Relaxed surfaces of GeTi3O8 (C2/m)

Miller indices refer to the conventional cell with roughly a = 10.2 Å, b = 3.8 Å, c = 14.7 Å, beta = 108.4°. A slab's termination, or an adsorbate's site, needn't be the most stable one. Unless it was free, the lattice is the bulk crystal's, which may come from another functional.

A (001) slab (2 Ge, 16 O and 6 Ti atoms), relaxed in r2SCAN:
24
Lattice="3.742 0 0 1.871 5.1289 0 0 0 27.4774" pbc="T T F"
O 3.742 3.56 7.394
O 1.871 1.426 8.008
Ti 3.742 1.955 8.221
Ti 3.742 4.73 8.838
O 1.871 5.123 8.801
O 3.742 2.866 9.757
O 3.742 5.031 10.865
Ti 3.742 3.225 11.678
O 1.871 2.735 11.799
O 3.742 1.329 12.315
Ge 1.871 0.955 12.404
O 3.742 4.375 13.203
O 1.871 1.394 14.274
Ge 3.742 4.814 15.074
O 1.871 4.439 15.162
O 3.742 3.033 15.678
Ti 1.871 2.543 15.799
O 1.871 0.738 16.612
O 1.871 2.903 17.72
Ti 1.871 1.038 18.639
O 3.742 0.646 18.676
Ti 1.871 3.814 19.257
O 3.742 4.342 19.469
O 1.871 2.209 20.083

A (001) slab with OH added as an adsorbate (4 Ge, 1 H, 33 O and 12 Ti atoms, net moment 1 μB), relaxed in r2SCAN with the first 36 atoms held:
50
Lattice="1.871 5.1289 0 -7.484 0 0 0 0 27.4774" pbc="T T F"
O -3.742 3.56 6.144
O 0 3.56 6.144
O -5.613 1.426 6.758
O -1.871 1.426 6.758
Ti -3.742 1.955 6.971
Ti 0 1.955 6.971
Ti -3.742 4.73 7.588
Ti 0 4.73 7.588
O -5.613 5.123 7.551
O -1.871 5.123 7.551
O -3.742 2.866 8.507
O 0 2.866 8.507
O -3.742 5.031 9.615
O 0 5.031 9.615
Ti -3.742 3.225 10.428
Ti 0 3.225 10.428
O -5.613 2.735 10.549
O -1.871 2.735 10.549
O -3.742 1.329 11.065
O 0 1.329 11.065
Ge -5.613 0.955 11.154
Ge -1.871 0.955 11.154
O -3.742 4.375 11.953
O 0 4.375 11.953
O -5.613 1.394 13.024
O -1.871 1.394 13.024
Ge -3.742 4.814 13.824
Ge 0 4.814 13.824
O -5.613 4.439 13.912
O -1.871 4.439 13.912
O -3.742 3.033 14.428
O 0 3.033 14.428
Ti -5.613 2.543 14.549
Ti -1.871 2.543 14.549
O -5.613 0.738 15.362
O -1.871 0.738 15.362
O -5.592 2.881 16.509
O -1.875 2.894 16.471
Ti -5.626 1.048 17.319
O -3.754 0.626 17.432
O -0.007 0.591 17.369
Ti -1.858 1.014 17.374
Ti -1.859 3.79 18.016
Ti -5.65 3.783 18.157
O -3.732 4.291 18.208
O -0.018 4.329 18.237
O -1.829 2.174 18.83
O -5.724 2.115 18.857
H -6.74 0.515 19.887
O -5.069 4.688 19.968

A (001) slab (4 Ge, 32 O and 12 Ti atoms), relaxed in HSE06+D4 with the first 36 atoms held:
48
Lattice="1.871 5.1289 0 -7.484 0 0 0 0 27.4774" pbc="T T F"
O -3.742 3.56 6.144
O 0 3.56 6.144
O -5.613 1.426 6.758
O -1.871 1.426 6.758
Ti -3.742 1.955 6.971
Ti 0 1.955 6.971
Ti -3.742 4.73 7.588
Ti 0 4.73 7.588
O -5.613 5.123 7.551
O -1.871 5.123 7.551
O -3.742 2.866 8.507
O 0 2.866 8.507
O -3.742 5.031 9.615
O 0 5.031 9.615
Ti -3.742 3.225 10.428
Ti 0 3.225 10.428
O -5.613 2.735 10.549
O -1.871 2.735 10.549
O -3.742 1.329 11.065
O 0 1.329 11.065
Ge -5.613 0.955 11.154
Ge -1.871 0.955 11.154
O -3.742 4.375 11.953
O 0 4.375 11.953
O -5.613 1.394 13.024
O -1.871 1.394 13.024
Ge -3.742 4.814 13.824
Ge 0 4.814 13.824
O -5.613 4.439 13.912
O -1.871 4.439 13.912
O -3.742 3.033 14.428
O 0 3.033 14.428
Ti -5.613 2.543 14.549
Ti -1.871 2.543 14.549
O -5.613 0.738 15.362
O -1.871 0.738 15.362
O -5.613 2.894 16.442
O -1.871 2.894 16.442
O -3.742 0.644 17.417
O 0 0.644 17.417
Ti -5.613 1.034 17.364
Ti -1.871 1.034 17.364
Ti -5.613 3.815 17.957
Ti -1.871 3.815 17.957
O -3.742 4.339 18.148
O 0 4.339 18.148
O -5.613 2.223 18.782
O -1.871 2.223 18.782

A (001) slab with OH added as an adsorbate (4 Ge, 1 H, 33 O and 12 Ti atoms, net moment 1 μB), relaxed in HSE06+D4 with the first 36 atoms held:
50
Lattice="1.871 5.1289 0 -7.484 0 0 0 0 27.4774" pbc="T T F"
O -3.742 3.56 6.144
O 0 3.56 6.144
O -5.613 1.426 6.758
O -1.871 1.426 6.758
Ti -3.742 1.955 6.971
Ti 0 1.955 6.971
Ti -3.742 4.73 7.588
Ti 0 4.73 7.588
O -5.613 5.123 7.551
O -1.871 5.123 7.551
O -3.742 2.866 8.507
O 0 2.866 8.507
O -3.742 5.031 9.615
O 0 5.031 9.615
Ti -3.742 3.225 10.428
Ti 0 3.225 10.428
O -5.613 2.735 10.549
O -1.871 2.735 10.549
O -3.742 1.329 11.065
O 0 1.329 11.065
Ge -5.613 0.955 11.154
Ge -1.871 0.955 11.154
O -3.742 4.375 11.953
O 0 4.375 11.953
O -5.613 1.394 13.024
O -1.871 1.394 13.024
Ge -3.742 4.814 13.824
Ge 0 4.814 13.824
O -5.613 4.439 13.912
O -1.871 4.439 13.912
O -3.742 3.033 14.428
O 0 3.033 14.428
Ti -5.613 2.543 14.549
Ti -1.871 2.543 14.549
O -5.613 0.738 15.362
O -1.871 0.738 15.362
O -1.872 2.886 16.443
O -5.591 2.872 16.475
O -0.005 0.585 17.35
Ti -5.622 1.032 17.301
Ti -1.857 1.009 17.349
O -3.75 0.62 17.417
Ti -1.86 3.793 17.964
Ti -5.641 3.786 18.082
O -3.732 4.295 18.144
O -0.012 4.326 18.167
O -5.721 2.131 18.8
O -1.829 2.189 18.778
H -6.742 0.53 19.838
O -5.057 4.702 19.932
